Relaxed surfaces of ZrAl4C4 (P-3m1)

Miller indices refer to the conventional cell with roughly a = 3.4 Å, c = 22.1 Å. A slab's termination, or an adsorbate's site, needn't be the most stable one. Unless it was free, the lattice is the bulk crystal's, which may come from another functional.

A (0001) slab (8 Al, 8 C and 2 Zr atoms), relaxed in RPBE with the first 14 atoms held:
18
Lattice="3.3718 0 0 -1.6859 2.9201 0 0 0 35.3447" pbc="T T F"
Al 0 0 6.358
C 1.686 0.973 6.565
Al 1.686 0.973 8.535
C 0 0 9.548
Al 0 1.947 10.557
C 0 1.947 12.498
Al 0 0 12.846
Al 0 1.947 14.719
C 0 0 15.028
Al 0 0 16.991
C 0 1.947 17.888
Zr 1.686 0.973 19.298
C 0 0 20.657
Zr 0 1.947 22.015
C 1.686 0.973 23.426
Al 0 0 24.328
C 0 0 26.319
Al 1.686 0.973 26.506

A (0001) slab with C added as an adsorbate (24 Al, 25 C and 6 Zr atoms), relaxed in RPBE with the first 42 atoms held:
55
Lattice="0 5.8402 0 -5.0577 2.9201 0 0 0 35.3447" pbc="T T F"
Al 0 0 6.358
Al -1.686 2.92 6.358
Al -3.372 5.84 6.358
C -1.686 0.973 6.565
C -3.372 3.893 6.565
C 0 3.893 6.565
Al -1.686 0.973 8.535
Al -3.372 3.893 8.535
Al 0 3.893 8.535
C 0 0 9.548
C -1.686 2.92 9.548
C -3.372 5.84 9.548
Al -3.372 1.947 10.557
Al 0 1.947 10.557
Al -1.686 4.867 10.557
C -3.372 1.947 12.498
C 0 1.947 12.498
C -1.686 4.867 12.498
Al 0 0 12.846
Al -1.686 2.92 12.846
Al -3.372 5.84 12.846
Al -3.372 1.947 14.719
Al 0 1.947 14.719
Al -1.686 4.867 14.719
C 0 0 15.028
C -1.686 2.92 15.028
C -3.372 5.84 15.028
Al 0 0 16.991
Al -1.686 2.92 16.991
Al -3.372 5.84 16.991
C -3.372 1.947 17.888
C 0 1.947 17.888
C -1.686 4.867 17.888
Zr -1.686 0.973 19.298
Zr -3.372 3.893 19.298
Zr 0 3.893 19.298
C 0 0 20.657
C -1.686 2.92 20.657
C -3.372 5.84 20.657
Zr -3.372 1.947 22.015
Zr 0 1.947 22.015
Zr -1.686 4.867 22.015
C -3.374 3.88 23.479
C -5.047 6.822 23.479
C -1.699 0.981 23.688
Al -5.026 2.902 24.222
Al -1.663 3.021 24.326
Al -3.447 5.77 24.326
Al -1.791 1.034 26.159
C -5.055 2.919 26.253
C -1.602 2.92 26.35
C -3.33 5.768 26.35
Al -3.137 3.937 26.812
Al -4.977 6.588 26.812
C -4.634 2.676 27.481

A (0001) slab with C added as an adsorbate (24 Al, 25 C and 6 Zr atoms), relaxed in RPBE with the first 42 atoms held:
55
Lattice="0 5.8402 0 -5.0577 2.9201 0 0 0 35.3447" pbc="T T F"
Al 0 0 6.358
Al -1.686 2.92 6.358
Al -3.372 5.84 6.358
C -1.686 0.973 6.565
C -3.372 3.893 6.565
C 0 3.893 6.565
Al -1.686 0.973 8.535
Al -3.372 3.893 8.535
Al 0 3.893 8.535
C 0 0 9.548
C -1.686 2.92 9.548
C -3.372 5.84 9.548
Al -3.372 1.947 10.557
Al 0 1.947 10.557
Al -1.686 4.867 10.557
C -3.372 1.947 12.498
C 0 1.947 12.498
C -1.686 4.867 12.498
Al 0 0 12.846
Al -1.686 2.92 12.846
Al -3.372 5.84 12.846
Al -3.372 1.947 14.719
Al 0 1.947 14.719
Al -1.686 4.867 14.719
C 0 0 15.028
C -1.686 2.92 15.028
C -3.372 5.84 15.028
Al 0 0 16.991
Al -1.686 2.92 16.991
Al -3.372 5.84 16.991
C -3.372 1.947 17.888
C 0 1.947 17.888
C -1.686 4.867 17.888
Zr -1.686 0.973 19.298
Zr -3.372 3.893 19.298
Zr 0 3.893 19.298
C 0 0 20.657
C -1.686 2.92 20.657
C -3.372 5.84 20.657
Zr -3.372 1.947 22.015
Zr 0 1.947 22.015
Zr -1.686 4.867 22.015
C -1.697 0.98 23.509
C -3.361 3.9 23.504
C 0 3.881 23.509
Al -5.057 2.92 24.181
Al -1.689 2.921 24.361
Al -3.373 5.837 24.361
C -0.001 5.84 26.129
C -1.689 2.919 26.429
C -3.374 5.838 26.429
Al -0.004 3.763 26.743
Al -1.801 6.876 26.743
Al -3.261 3.958 26.757
C -5.048 2.926 27.468

A (0001) slab (24 Al, 24 C and 6 Zr atoms), relaxed in RPBE with the first 42 atoms held:
54
Lattice="0 5.8402 0 -5.0577 2.9201 0 0 0 35.3447" pbc="T T F"
Al 0 0 6.358
Al -1.686 2.92 6.358
Al -3.372 5.84 6.358
C -1.686 0.973 6.565
C -3.372 3.893 6.565
C 0 3.893 6.565
Al -1.686 0.973 8.535
Al -3.372 3.893 8.535
Al 0 3.893 8.535
C 0 0 9.548
C -1.686 2.92 9.548
C -3.372 5.84 9.548
Al -3.372 1.947 10.557
Al 0 1.947 10.557
Al -1.686 4.867 10.557
C -3.372 1.947 12.498
C 0 1.947 12.498
C -1.686 4.867 12.498
Al 0 0 12.846
Al -1.686 2.92 12.846
Al -3.372 5.84 12.846
Al -3.372 1.947 14.719
Al 0 1.947 14.719
Al -1.686 4.867 14.719
C 0 0 15.028
C -1.686 2.92 15.028
C -3.372 5.84 15.028
Al 0 0 16.991
Al -1.686 2.92 16.991
Al -3.372 5.84 16.991
C -3.372 1.947 17.888
C 0 1.947 17.888
C -1.686 4.867 17.888
Zr -1.686 0.973 19.298
Zr -3.372 3.893 19.298
Zr 0 3.893 19.298
C 0 0 20.657
C -1.686 2.92 20.657
C -3.372 5.84 20.657
Zr -3.372 1.947 22.015
Zr 0 1.947 22.015
Zr -1.686 4.867 22.015
C -1.686 0.973 23.425
C -3.372 3.893 23.426
C 0 3.893 23.426
Al 0 0 24.329
Al -1.686 2.919 24.329
Al -3.371 5.84 24.329
C -5.057 2.92 26.32
C -1.685 2.92 26.321
C -3.371 5.839 26.321
Al -1.685 0.973 26.507
Al -3.371 3.893 26.508
Al -5.056 6.813 26.508
